Relaxed structures: P-4m2 InGaAs2(100) [zincblende (110)] on R3m BaTiO3(11-20)

1 cell of InGaAs2(100) on 1 of BaTiO3(11-20), with [010] along [1-10-1]; the film is strained by −3.1% and −4.5% in the plane and +3.0% along its normal. The learned potential PET-MAD placed the film on the substrate, for up to three pairs of terminations. DFT then relaxed up to 6 Å on each side of the interface, with the rest of the substrate held and the rest of the film rigid, and the same atoms of each slab alone.

The strained slab of P-4m2 InGaAs2(100) [zincblende (110)] alone (12 As, 6 Ga and 6 In atoms), relaxed in r2SCAN+rVV10:
24
Lattice="4.0016 0 0 0.0153 5.6645 0 0 0 38.4" pbc="T T F"
As 3.9 1.374 7.21
In 1.9 2.821 7.842
Ga 3.897 0.424 9.49
As 1.911 4.709 9.574
As 3.902 1.613 11.673
In 1.902 3.222 11.707
Ga 3.898 0.396 13.818
As 1.911 4.706 13.818
As 3.902 1.648 15.945
In 1.904 3.24 15.944
Ga 3.898 0.396 18.07
As 1.911 4.706 18.07
As 3.902 1.648 20.196
In 1.904 3.24 20.195
Ga 3.898 0.396 22.322
As 1.911 4.706 22.321
As 3.902 1.648 24.448
In 1.904 3.24 24.447
Ga 3.895 0.372 26.529
As 1.908 4.67 26.615
As 3.9 1.662 28.612
In 1.899 3.277 28.861
Ga 3.903 0 30.36
As 1.915 4.573 31.178

The interface (12 As, 7 Ba, 6 Ga, 6 In, 21 O and 7 Ti atoms), relaxed in r2SCAN+rVV10:
59
Lattice="4.0016 0 0 0.0153 5.6645 0 0 0 60.48" pbc="T T F"
O 1.975 4.232 7.899
Ba 3.998 5.642 8.931
O 3.96 2.667 9.074
Ti 2.004 3.031 9.154
O 1.957 1.244 10.414
O 1.97 4.158 10.565
Ti 2.058 0.079 11.872
Ba 4.006 2.823 11.929
O 3.941 5.612 11.876
O 1.961 1.338 13.293
O 1.969 4.17 13.329
O 3.941 2.771 14.724
Ti 2.047 2.886 14.724
Ba 4.014 5.661 14.724
O 1.969 4.17 16.12
O 1.961 1.338 16.155
Ti 2.039 0.054 17.551
Ba 4.007 2.829 17.551
O 3.949 5.604 17.551
O 1.961 1.338 18.947
O 1.969 4.17 18.982
O 3.941 2.771 20.378
Ti 2.047 2.886 20.378
Ba 4.014 5.661 20.378
O 1.967 4.165 21.773
O 1.962 1.339 21.857
Ti 2.062 0.035 23.228
Ba 0.011 2.794 23.163
O 3.932 5.587 23.222
O 1.964 4.135 24.584
O 1.936 1.204 24.728
O 3.921 2.69 25.853
Ti 2.07 2.877 25.881
Ba 4.011 5.509 26.216
O 1.935 3.973 27.356
As 3.883 1.677 28.852
Ga 1.886 3.047 29.095
In 3.877 0.366 31.06
As 1.891 4.416 31.128
As 3.889 1.793 33.23
Ga 1.889 3.152 33.229
In 3.881 0.326 35.357
As 1.894 4.398 35.359
As 3.888 1.792 37.484
Ga 1.889 3.146 37.484
In 3.881 0.326 39.609
As 1.894 4.398 39.61
As 3.888 1.792 41.735
Ga 1.889 3.146 41.736
In 3.881 0.326 43.861
As 1.894 4.398 43.862
As 3.888 1.792 45.987
Ga 1.889 3.146 45.988
In 3.879 0.31 48.092
As 1.891 4.369 48.124
As 3.885 1.795 50.225
Ga 1.886 3.164 50.303
In 3.901 5.564 51.945
As 1.898 4.12 52.586

The strained slab of P-4m2 InGaAs2(100) [zincblende (110)] alone (12 As, 6 Ga and 6 In atoms), relaxed in r2SCAN+rVV10:
24
Lattice="4.0016 0 0 0.0153 5.6645 0 0 0 38.4" pbc="T T F"
As 3.894 1.678 7.214
Ga 1.894 2.767 8.041
In 3.887 0.385 9.529
As 1.9 4.437 9.785
As 3.895 1.777 11.771
Ga 1.895 3.144 11.874
In 3.888 0.345 13.951
As 1.901 4.417 13.952
As 3.895 1.812 16.077
Ga 1.896 3.166 16.078
In 3.888 0.345 18.203
As 1.901 4.417 18.204
As 3.895 1.812 20.329
Ga 1.896 3.166 20.329
In 3.888 0.345 22.454
As 1.901 4.417 22.456
As 3.895 1.812 24.581
Ga 1.896 3.166 24.581
In 3.885 0.329 26.685
As 1.898 4.388 26.718
As 3.892 1.814 28.818
Ga 1.893 3.183 28.896
In 3.908 5.583 30.538
As 1.905 4.139 31.179
